Relaxed structures: I4/mmm Gd2BiO2(101) on I41/a CaMoO4(001)

3 cells of Gd2BiO2(101) on 3 of CaMoO4(001), with [1-1-1] along [110]; the film is strained by +2.5% and −3.0% in the plane and +0.5% along its normal. The learned potential PET-MAD placed the film on the substrate, for up to three pairs of terminations. DFT then relaxed up to 6 Å on each side of the interface, with the rest of the substrate held and the rest of the film rigid, and the same atoms of each slab alone.

The interface (12 Bi, 21 Ca, 24 Gd, 21 Mo and 108 O atoms), relaxed in r2SCAN+rVV10:
186
Lattice="5.2092 5.2092 0 -10.4184 5.2092 0 0 0 48" pbc="T T F"
O -0.882 1.164 7.179
O -4.334 4.057 7.177
O 0.876 4.057 7.177
O -6.092 6.373 7.179
O -0.882 6.373 7.179
O -4.334 9.266 7.177
Mo -0.004 0.004 8.152
Ca -2.607 2.605 8.205
Ca 2.602 2.605 8.205
Mo -5.213 5.213 8.152
Mo -0.004 5.213 8.152
Ca -2.608 7.814 8.205
O -6.495 4.317 9.055
O -1.286 4.317 9.055
O 3.923 4.317 9.055
O -9.135 6.103 9.056
O -3.926 6.103 9.056
O 1.283 6.103 9.056
O -1.254 1.758 9.991
O -3.954 3.451 9.994
O 1.255 3.451 9.994
O -6.463 6.967 9.991
O -1.254 6.967 9.991
O -3.954 8.66 9.994
Mo -5.209 2.604 10.933
Mo 0 2.604 10.933
Ca -7.816 5.21 10.929
Ca -2.607 5.21 10.929
Ca 2.603 5.21 10.929
Mo -5.209 7.814 10.933
O 0.802 1.357 11.905
O -6.012 3.852 11.905
O -0.803 3.852 11.905
O -4.407 6.566 11.905
O 0.802 6.566 11.905
O -6.012 9.061 11.905
O -1.805 1.343 12.814
O -3.404 3.867 12.814
O 1.805 3.867 12.814
O -7.015 6.552 12.814
O -1.805 6.552 12.814
O -3.404 9.076 12.814
Ca 0 0 13.782
Mo -2.605 2.605 13.782
Mo 2.605 2.605 13.782
Ca -5.209 5.209 13.782
Ca 0 5.209 13.782
Mo -2.605 7.814 13.782
O 1.343 1.805 14.75
O -6.552 3.404 14.75
O -1.343 3.404 14.75
O -3.867 7.015 14.75
O 1.343 7.015 14.75
O -6.552 8.613 14.75
O -1.343 0.799 15.641
O -3.867 4.41 15.641
O 1.343 4.41 15.641
O -6.552 6.008 15.641
O -1.343 6.008 15.641
O -3.866 9.619 15.641
Ca -5.209 2.605 16.609
Ca 0 2.605 16.609
Mo -7.814 5.209 16.609
Mo -2.605 5.209 16.609
Mo 2.605 5.209 16.609
Ca -5.209 7.814 16.609
O -7.015 3.947 17.577
O -1.805 3.947 17.577
O 3.404 3.947 17.577
O -8.613 6.471 17.577
O -3.404 6.471 17.577
O 1.805 6.471 17.577
O -0.799 1.262 18.467
O -4.41 3.947 18.467
O 0.799 3.947 18.467
O -6.008 6.471 18.467
O -0.799 6.471 18.467
O -4.41 9.156 18.467
Mo 0 0 19.435
Ca -2.605 2.605 19.435
Ca 2.605 2.605 19.435
Mo -5.209 5.209 19.435
Mo 0 5.209 19.435
Ca -2.605 7.814 19.435
O -6.471 4.41 20.403
O -1.262 4.41 20.403
O 3.947 4.41 20.403
O -9.157 6.008 20.403
O -3.947 6.008 20.403
O 1.262 6.008 20.403
O 1.296 3.462 21.243
O -4.043 8.627 21.166
O -3.944 3.445 21.283
O -1.295 7.037 21.314
O -1.275 1.824 21.421
O -6.48 6.947 21.405
Ca -7.848 5.13 22.106
Mo -5.223 2.656 22.232
Mo 0.056 2.685 22.244
Ca -2.623 5.212 22.318
Ca 2.598 5.242 22.296
Mo -5.23 7.898 22.294
O 0.989 1.514 23.191
O -5.957 3.954 23.206
O -0.636 4.011 23.185
O 0.87 6.646 23.155
O -6.337 8.93 23.286
O -4.439 6.622 23.384
O -3.775 8.994 23.7
O -1.804 6.648 24.115
O -3.222 4.096 24.457
O -1.52 1.78 24.634
O 1.898 4.263 24.59
Mo -3.124 7.642 24.826
Ca -0.023 5.452 24.963
O -7.062 6.85 25.124
Ca -5.373 5.005 25.23
Ca -9.173 5.627 25.158
Mo 3.241 3.419 25.408
Mo -2.458 2.901 25.56
O -7.531 3.869 25.733
O -5.77 9.714 25.844
O -4.172 2.114 25.87
O -4.059 6.881 26.136
O -1.338 4.136 26.413
O 2.713 3.498 27.172
O -9.138 5.799 27.437
O -2.259 2.074 27.476
O -5.499 4.286 27.46
Gd -7.736 4.117 27.934
Gd 4.27 5.483 27.925
Gd -4.475 2.359 28.045
Gd 2.029 2.151 28.935
Gd -1.358 3.753 28.884
Gd -4.769 5.695 29.038
O -0.173 1.946 29.3
O -3.522 3.846 29.317
O -6.991 5.662 29.31
Bi -1.748 7.006 30.108
Bi 1.459 5.329 30.194
Bi -4.975 8.739 30.214
O -1.55 3.444 31.191
O -5.014 5.19 31.202
O -8.494 6.975 31.203
Gd -7.238 5.144 31.55
Gd -0.282 1.639 31.571
Gd -3.738 3.369 31.576
Gd 2.696 3.181 32.805
Gd -0.777 4.917 32.805
Gd -4.25 6.653 32.805
O 0.443 3.11 33.118
O -3.03 4.847 33.118
O -6.503 6.583 33.118
Bi 2.303 6.386 34.057
Bi -1.17 8.122 34.057
Bi -4.642 9.859 34.057
O 2.43 2.718 34.989
O -1.043 4.455 34.989
O -4.515 6.191 34.989
Gd 0.177 2.647 35.303
Gd -3.296 4.384 35.303
Gd -6.768 6.12 35.303
Gd 3.151 4.153 36.498
Gd -0.322 5.889 36.498
Gd -3.795 7.626 36.498
O 0.943 4.087 36.816
O -2.53 5.824 36.816
O -6.002 7.56 36.816
Bi -2.397 2.099 37.816
Bi -5.87 3.835 37.816
Bi -9.343 5.571 37.816
O 2.934 3.707 38.67
O -0.539 5.444 38.67
O -4.011 7.18 38.67
Gd 0.72 3.635 39
Gd -2.752 5.371 39
Gd -6.225 7.108 39
Gd 3.546 4.896 40.361
Gd 0.073 6.633 40.361
Gd -3.399 8.369 40.361
O 1.389 4.926 40.634
O -2.084 6.663 40.634
O -5.556 8.399 40.634
Bi -2.021 2.832 40.823
Bi -5.494 4.568 40.823
Bi -8.966 6.305 40.823

The strained slab of I4/mmm Gd2BiO2(101) alone (12 Bi, 24 Gd and 24 O atoms), relaxed in r2SCAN+rVV10:
60
Lattice="5.2092 5.2092 0 -10.4184 5.2092 0 0 0 26.88" pbc="T T F"
O -2.085 2.46 6.738
O -5.556 4.2 6.738
O -9.031 5.936 6.738
Gd -0.775 0.723 7.199
Gd -4.248 2.461 7.196
Gd -7.719 4.199 7.196
Gd 2.128 2.154 8.4
Gd -1.345 3.889 8.4
Gd -4.815 5.626 8.4
O -0.084 2.079 8.684
O -3.557 3.815 8.683
O -7.028 5.554 8.682
Bi 1.716 5.289 9.232
Bi -1.753 7.024 9.229
Bi -5.224 8.762 9.234
O -1.574 3.41 10.535
O -5.046 5.147 10.535
O -8.518 6.884 10.535
Gd -0.319 1.576 10.931
Gd -3.793 3.311 10.93
Gd -7.265 5.048 10.929
Gd 2.698 3.173 12.074
Gd -0.775 4.909 12.074
Gd -4.248 6.646 12.074
O 0.445 3.103 12.387
O -3.028 4.839 12.387
O -6.501 6.575 12.387
Bi 2.305 6.378 13.326
Bi -1.167 8.115 13.326
Bi -4.64 9.851 13.326
O 2.432 2.711 14.258
O -1.04 4.447 14.258
O -4.513 6.183 14.258
Gd 0.179 2.64 14.572
Gd -3.294 4.376 14.572
Gd -6.766 6.112 14.572
Gd 3.153 4.145 15.767
Gd -0.32 5.882 15.767
Gd -3.793 7.618 15.767
O 0.945 4.079 16.085
O -2.527 5.816 16.085
O -6 7.552 16.085
Bi -2.395 2.091 17.086
Bi -5.868 3.827 17.086
Bi -9.341 5.564 17.086
O 2.936 3.699 17.94
O -0.537 5.436 17.94
O -4.009 7.172 17.94
Gd 0.722 3.627 18.269
Gd -2.75 5.364 18.269
Gd -6.223 7.1 18.269
Gd 3.548 4.889 19.63
Gd 0.075 6.625 19.63
Gd -3.397 8.361 19.63
O 1.391 4.918 19.904
O -2.082 6.655 19.904
O -5.554 8.391 19.904
Bi -2.019 2.824 20.092
Bi -5.492 4.561 20.092
Bi -8.964 6.297 20.092

The strained slab of I4/mmm Gd2BiO2(101) alone (12 Bi, 24 Gd and 24 O atoms), relaxed in r2SCAN+rVV10:
60
Lattice="5.2092 5.2092 0 -10.4184 5.2092 0 0 0 26.88" pbc="T T F"
O 0.169 2.202 6.737
O -3.304 3.939 6.737
Gd -1.127 3.967 6.747
O -6.777 5.675 6.737
Gd -4.599 5.703 6.747
Gd -8.072 7.44 6.747
Bi 1.858 5.248 7.911
Bi -1.615 6.984 7.911
Bi -5.087 8.721 7.911
O -1.482 3.25 8.72
O -4.955 4.987 8.72
O -8.427 6.723 8.72
Gd -0.229 1.422 8.871
Gd -3.702 3.158 8.871
Gd -7.174 4.895 8.871
Gd 2.7 2.908 10.359
Gd -0.773 4.645 10.359
Gd -4.246 6.381 10.359
O 0.452 2.754 10.593
O -3.02 4.49 10.593
O -6.493 6.226 10.593
Bi 2.34 6.091 11.813
Bi -1.133 7.828 11.813
Bi -4.606 9.564 11.813
O -1.038 4.065 12.481
O -4.51 5.802 12.481
O -7.983 7.538 12.481
Gd 0.182 2.258 12.795
Gd -3.291 3.994 12.795
Gd -6.764 5.731 12.795
Gd 3.23 3.718 14.047
Gd -0.243 5.454 14.047
Gd -3.716 7.191 14.047
O 0.978 3.648 14.361
O -2.495 5.384 14.361
O -5.968 7.12 14.361
Bi -2.371 1.714 15.299
Bi -5.844 3.451 15.299
Bi -9.317 5.187 15.299
O 2.965 3.248 16.227
O -0.508 4.985 16.227
O -3.981 6.721 16.227
Gd 0.724 3.117 16.445
Gd -2.749 4.853 16.445
Gd -6.221 6.59 16.445
Gd 3.616 4.523 17.93
Gd 0.143 6.26 17.93
Gd -3.329 7.996 17.93
O 1.411 4.465 18.093
O -2.062 6.201 18.093
O -5.535 7.938 18.093
Bi -1.963 2.432 18.741
Bi -5.436 4.168 18.741
Bi -8.909 5.904 18.741
Gd 1.04 3.719 20.011
Gd -2.433 5.455 20.011
Gd -5.905 7.191 20.011
O 3.198 3.701 20.064
O -0.275 5.437 20.064
O -3.748 7.173 20.064

The interface (12 Bi, 21 Ca, 24 Gd, 21 Mo and 108 O atoms), relaxed in r2SCAN+rVV10:
186
Lattice="5.2092 5.2092 0 -10.4184 5.2092 0 0 0 48" pbc="T T F"
O -0.882 1.164 6.733
O -4.334 4.057 6.731
O 0.876 4.057 6.731
O -6.092 6.373 6.733
O -0.882 6.373 6.733
O -4.334 9.266 6.731
Mo -0.004 0.004 7.706
Mo -5.213 5.213 7.706
Mo -0.004 5.213 7.706
Ca -2.607 2.605 7.759
Ca 2.602 2.605 7.759
Ca -2.608 7.814 7.759
O -6.495 4.317 8.609
O -1.286 4.317 8.609
O 3.923 4.317 8.609
O -9.135 6.103 8.61
O -3.926 6.103 8.61
O 1.283 6.103 8.61
O -1.254 1.758 9.545
O -3.954 3.451 9.548
O 1.255 3.451 9.548
O -6.463 6.967 9.545
O -1.254 6.967 9.545
O -3.954 8.66 9.548
Mo -5.209 2.604 10.487
Mo 0 2.604 10.487
Ca -7.816 5.21 10.483
Ca -2.607 5.21 10.483
Ca 2.603 5.21 10.483
Mo -5.209 7.814 10.487
O 0.802 1.357 11.459
O -6.012 3.852 11.459
O -0.803 3.852 11.459
O -4.407 6.566 11.459
O 0.802 6.566 11.459
O -6.012 9.061 11.459
O -1.805 1.343 12.368
O -3.404 3.867 12.368
O 1.805 3.867 12.368
O -7.015 6.552 12.368
O -1.805 6.552 12.368
O -3.404 9.076 12.368
Ca 0 0 13.336
Mo -2.605 2.605 13.336
Mo 2.605 2.605 13.336
Ca -5.209 5.209 13.336
Ca 0 5.209 13.336
Mo -2.605 7.814 13.336
O 1.343 1.805 14.304
O -6.552 3.404 14.304
O -1.343 3.404 14.304
O -3.867 7.015 14.304
O 1.343 7.015 14.304
O -6.552 8.613 14.304
O -1.343 0.799 15.195
O -3.867 4.41 15.195
O 1.343 4.41 15.195
O -6.552 6.008 15.195
O -1.343 6.008 15.195
O -3.866 9.619 15.195
Ca -5.209 2.605 16.163
Ca 0 2.605 16.163
Mo -7.814 5.209 16.163
Mo -2.605 5.209 16.163
Mo 2.605 5.209 16.163
Ca -5.209 7.814 16.163
O -7.015 3.947 17.131
O -1.805 3.947 17.131
O 3.404 3.947 17.131
O -8.613 6.471 17.131
O -3.404 6.471 17.131
O 1.805 6.471 17.131
O -0.799 1.262 18.021
O -4.41 3.947 18.021
O 0.799 3.947 18.021
O -6.008 6.471 18.021
O -0.799 6.471 18.021
O -4.41 9.156 18.021
Mo 0 0 18.989
Ca -2.605 2.605 18.989
Ca 2.605 2.605 18.989
Mo -5.209 5.209 18.989
Mo 0 5.209 18.989
Ca -2.605 7.814 18.989
O -6.471 4.41 19.957
O -1.262 4.41 19.957
O 3.947 4.41 19.957
O -9.157 6.008 19.957
O -3.947 6.008 19.957
O 1.262 6.008 19.957
O -1.257 1.779 20.813
O 1.263 3.417 20.816
O -3.979 3.405 20.908
O -6.424 7.02 20.912
O -1.245 7.003 20.882
O -3.977 8.627 20.87
Mo 0.006 2.59 21.759
Ca -7.79 5.24 21.802
Ca -2.611 5.184 21.815
Ca 2.611 5.197 21.786
Mo -5.186 7.831 21.891
Mo -0.01 7.795 21.877
O 0.854 1.363 22.73
O -0.854 3.817 22.727
O -6.104 3.828 22.841
O 0.872 6.547 22.812
O -4.269 6.591 22.827
O -6.068 9.077 22.835
O -3.524 9.156 23.581
O -1.76 1.224 23.653
O 1.764 3.923 23.657
O -1.674 6.498 23.657
O -6.803 6.621 23.718
O -3.518 3.824 23.758
Mo -2.601 7.85 24.42
Ca -0.076 5.057 24.513
Ca 0.109 0.128 24.57
Mo -2.708 2.431 24.574
Ca -5.189 5.207 24.628
Mo -7.651 7.966 24.576
O 1.59 1.858 25.492
O -1.474 3.221 25.508
O -3.7 7.051 25.547
O -6.789 3.544 25.561
O 1.324 6.74 25.606
O -6.569 8.922 25.656
Gd -2.559 8.06 27.729
O -4.028 9.72 27.757
O 3.132 6.11 27.916
Gd 0.966 6.284 27.922
O -0.401 7.936 27.936
Bi 0.91 3.098 27.993
Bi -2.182 4.738 28.006
Bi -5.561 6.378 28.05
Gd 4.242 4.271 28.095
Gd -5.097 3.787 29.742
Gd -8.574 5.557 29.654
Gd -1.575 2.029 29.753
O -2.178 8.873 29.866
O -3.817 1.926 29.959
O 4.838 5.344 29.983
Bi 1.479 3.516 31.049
Bi -1.984 5.253 31.085
Bi -5.499 6.966 31.102
O -1.886 1.478 31.93
O -5.383 3.225 31.913
O -8.826 4.999 31.875
Gd 1.1 6.612 32.143
Gd -2.389 8.373 32.096
Gd 4.585 4.868 32.164
Gd -1.155 2.883 33.495
Gd -4.628 4.619 33.495
Gd -8.1 6.356 33.495
O 0.066 1.076 33.809
O -3.407 2.813 33.809
O -6.88 4.549 33.809
Bi 1.926 4.352 34.748
Bi -1.547 6.089 34.748
Bi -5.02 7.825 34.748
O -1.42 2.421 35.679
O -4.893 4.157 35.679
O -8.366 5.894 35.679
Gd -0.2 0.614 35.993
Gd -3.673 2.35 35.993
Gd -7.146 4.086 35.993
Gd -0.674 3.907 37.112
Gd -4.146 5.643 37.112
Gd -7.619 7.38 37.112
O 0.592 2.107 37.511
O -2.881 3.843 37.511
O -6.354 5.579 37.511
Bi 2.491 5.433 38.73
Bi -0.981 7.17 38.73
Bi -4.454 8.906 38.73
O -0.904 3.432 39.356
O -4.376 5.168 39.356
O -7.849 6.905 39.356
Gd 0.379 1.659 39.625
Gd -3.094 3.396 39.625
Gd -6.566 5.132 39.625
Gd -0.218 4.781 40.811
Gd -3.691 6.518 40.811
Gd -7.164 8.254 40.811
O 1.108 3.089 41.258
O -2.365 4.826 41.258
O -5.837 6.562 41.258

The strained slab of I4/mmm Gd2BiO2(101) alone (12 Bi, 24 Gd and 24 O atoms), relaxed in r2SCAN+rVV10:
60
Lattice="5.2092 5.2092 0 -10.4184 5.2092 0 0 0 26.88" pbc="T T F"
Bi 1.103 2.706 6.697
Bi -2.367 4.441 6.697
Bi -5.845 6.18 6.697
O 2.919 5.866 6.868
O -0.555 7.603 6.869
O -4.027 9.338 6.869
Gd 0.749 5.874 7.111
Gd -2.724 7.609 7.112
Gd -6.196 9.347 7.111
Gd -1.624 1.923 8.564
Gd -5.097 3.66 8.563
Gd -8.57 5.396 8.564
O 4.818 5.275 8.882
O 1.345 7.012 8.882
O -2.128 8.748 8.882
Bi 1.478 3.409 9.755
Bi -1.995 5.145 9.755
Bi -5.467 6.881 9.755
O -1.878 1.422 10.775
O -5.351 3.158 10.775
O -8.824 4.894 10.775
Gd 4.581 4.795 11.048
Gd 1.108 6.531 11.047
Gd -2.365 8.268 11.048
Gd -1.117 2.852 12.315
Gd -4.59 4.588 12.315
Gd -8.062 6.324 12.315
O 0.103 1.045 12.629
O -3.369 2.781 12.629
O -6.842 4.518 12.629
Bi 1.964 4.321 13.567
Bi -1.509 6.057 13.567
Bi -4.982 7.794 13.567
O -1.382 2.389 14.499
O -4.855 4.126 14.499
O -8.328 5.862 14.499
Gd -0.162 0.582 14.813
Gd -3.635 2.319 14.813
Gd -7.108 4.055 14.813
Gd -0.636 3.875 15.931
Gd -4.109 5.612 15.931
Gd -7.581 7.348 15.931
O 0.63 2.075 16.33
O -2.843 3.812 16.33
O -6.316 5.548 16.33
Bi 2.529 5.402 17.55
Bi -0.944 7.139 17.55
Bi -4.416 8.875 17.55
O -0.866 3.401 18.176
O -4.338 5.137 18.176
O -7.811 6.874 18.176
Gd 0.417 1.628 18.445
Gd -3.056 3.364 18.445
Gd -6.528 5.101 18.445
Gd -0.181 4.75 19.631
Gd -3.653 6.486 19.631
Gd -7.126 8.223 19.631
O 1.146 3.058 20.078
O -2.327 4.795 20.078
O -5.8 6.531 20.078
